Relaxed structures: Pb3Au2Zn2P4

Shear strain was applied to Pb3Au2Zn2P4 between [11-20] and [0001]. The strain is the decrease of the right angle between them, in hundredths of a radian. Indices refer to the conventional cell of the ordered crystal (P-3m1). Only the atoms relaxed in the strained cells.

Pb3Au2Zn2P4 (P-3m1), relaxed in LDA (Quantum ESPRESSO):
{"group": "P-3m1", "cell": {"a": 4.085, "c": 15.667}, "sites": [["Au", "2d", "1/3", "2/3", 0.1303], ["P", "2d", "1/3", "2/3", 0.4002], ["P", "2d", "1/3", "2/3", 0.8506], ["Pb", "1a", 0, 0, 0], ["Pb", "2c", 0, 0, 0.2792], ["Zn", "2d", "1/3", "2/3", 0.5572]]}

Pb3Au2Zn2P4 (P-3m1), relaxed in TM (VASP):
{"group": "P-3m1", "cell": {"a": 4.149, "c": 15.617}, "sites": [["Au", "2d", "1/3", "2/3", 0.1335], ["P", "2d", "1/3", "2/3", 0.399], ["P", "2d", "1/3", "2/3", 0.8559], ["Pb", "1a", 0, 0, 0], ["Pb", "2c", 0, 0, 0.2772], ["Zn", "2d", "1/3", "2/3", 0.5559]]}

Pb3Au2Zn2P4 (P-3m1), +1.2% shear strain between [11-20] and [0001], relaxed in r2SCAN (VASP):
{"group": "P-1", "cell": {"a": 4.148, "b": 4.148, "c": 16.087, "alpha": 90.34, "beta": 90.34, "gamma": 120.0}, "sites": [["Au", "2i", 0.3349, 0.6681, 0.1322], ["P", "2i", 0.3316, 0.665, 0.8524], ["P", "2i", 0.339, 0.6723, 0.4016], ["Pb", "1a", 0, 0, 0], ["Pb", "2i", 0.0099, 0.0099, 0.2797], ["Zn", "2i", 0.3258, 0.6592, 0.5568]]}

Pb3Au2Zn2P4 (P-3m1), +1.2% shear strain between [11-20] and [0001], relaxed in PBEsol (VASP):
{"group": "P-1", "cell": {"a": 4.125, "b": 4.125, "c": 15.82, "alpha": 90.34, "beta": 90.34, "gamma": 120.0}, "sites": [["Au", "2i", 0.3345, 0.6679, 0.1324], ["P", "2i", 0.3319, 0.6653, 0.8531], ["P", "2i", 0.3385, 0.672, 0.4002], ["Pb", "1a", 0, 0, 0], ["Pb", "2i", 0.0071, 0.0073, 0.279], ["Zn", "2i", 0.3271, 0.6601, 0.5572]]}

Pb3Au2Zn2P4 (P-3m1), +2.4% shear strain between [11-20] and [0001], relaxed in r2SCAN (VASP):
{"group": "P-1", "cell": {"a": 4.148, "b": 4.148, "c": 16.088, "alpha": 90.69, "beta": 90.69, "gamma": 120.0}, "sites": [["Au", "2i", 0.3345, 0.6677, 0.1322], ["P", "2i", 0.3318, 0.6653, 0.8525], ["P", "2i", 0.3396, 0.6735, 0.4016], ["Pb", "1a", 0, 0, 0], ["Pb", "2i", 0.0128, 0.0133, 0.2796], ["Zn", "2i", 0.3246, 0.6572, 0.5569]]}

Pb3Au2Zn2P4 (P-3m1), +2.4% shear strain between [11-20] and [0001], relaxed in PBEsol (VASP):
{"group": "P-1", "cell": {"a": 4.125, "b": 4.125, "c": 15.821, "alpha": 90.69, "beta": 90.69, "gamma": 120.0}, "sites": [["Au", "2i", 0.3352, 0.6685, 0.1325], ["P", "2i", 0.331, 0.6644, 0.8532], ["P", "2i", 0.342, 0.6759, 0.4003], ["Pb", "1a", 0, 0, 0], ["Pb", "2i", 0.0123, 0.0127, 0.2789], ["Zn", "2i", 0.3228, 0.6552, 0.5573]]}

Pb3Au2Zn2P4 (P-3m1), +3.6% shear strain between [11-20] and [0001], relaxed in r2SCAN (VASP):
{"group": "P-1", "cell": {"a": 4.148, "b": 4.148, "c": 16.09, "alpha": 91.03, "beta": 91.03, "gamma": 119.99}, "sites": [["Au", "2i", 0.3347, 0.6677, 0.1323], ["P", "2i", 0.3315, 0.6654, 0.8527], ["P", "2i", 0.3411, 0.6754, 0.4018], ["Pb", "1a", 0, 0, 0], ["Pb", "2i", 0.0175, 0.0183, 0.2794], ["Zn", "2i", 0.3222, 0.6542, 0.5571]]}

Pb3Au2Zn2P4 (P-3m1), +3.6% shear strain between [11-20] and [0001], relaxed in PBEsol (VASP):
{"group": "P-1", "cell": {"a": 4.125, "b": 4.125, "c": 15.822, "alpha": 91.03, "beta": 91.03, "gamma": 119.99}, "sites": [["Au", "2i", 0.3361, 0.6692, 0.1326], ["P", "2i", 0.3299, 0.6636, 0.8533], ["P", "2i", 0.3453, 0.68, 0.4005], ["Pb", "1a", 0, 0, 0], ["Pb", "2i", 0.0178, 0.0186, 0.2788], ["Zn", "2i", 0.3185, 0.65, 0.5574]]}

Pb3Au2Zn2P4 (P-3m1), +3.6% shear strain between [11-20] and [0001], relaxed in LDA (Quantum ESPRESSO):
{"group": "P-1", "cell": {"a": 4.086, "b": 4.086, "c": 15.666, "alpha": 91.03, "beta": 91.03, "gamma": 119.99}, "sites": [["Au", "2i", 0.337, 0.6702, 0.1303], ["P", "2i", 0.3283, 0.6618, 0.8507], ["P", "2i", 0.3501, 0.6847, 0.4007], ["Pb", "1a", 0, 0, 0], ["Pb", "2i", 0.0233, 0.0242, 0.279], ["Zn", "2i", 0.3136, 0.6449, 0.5574]]}
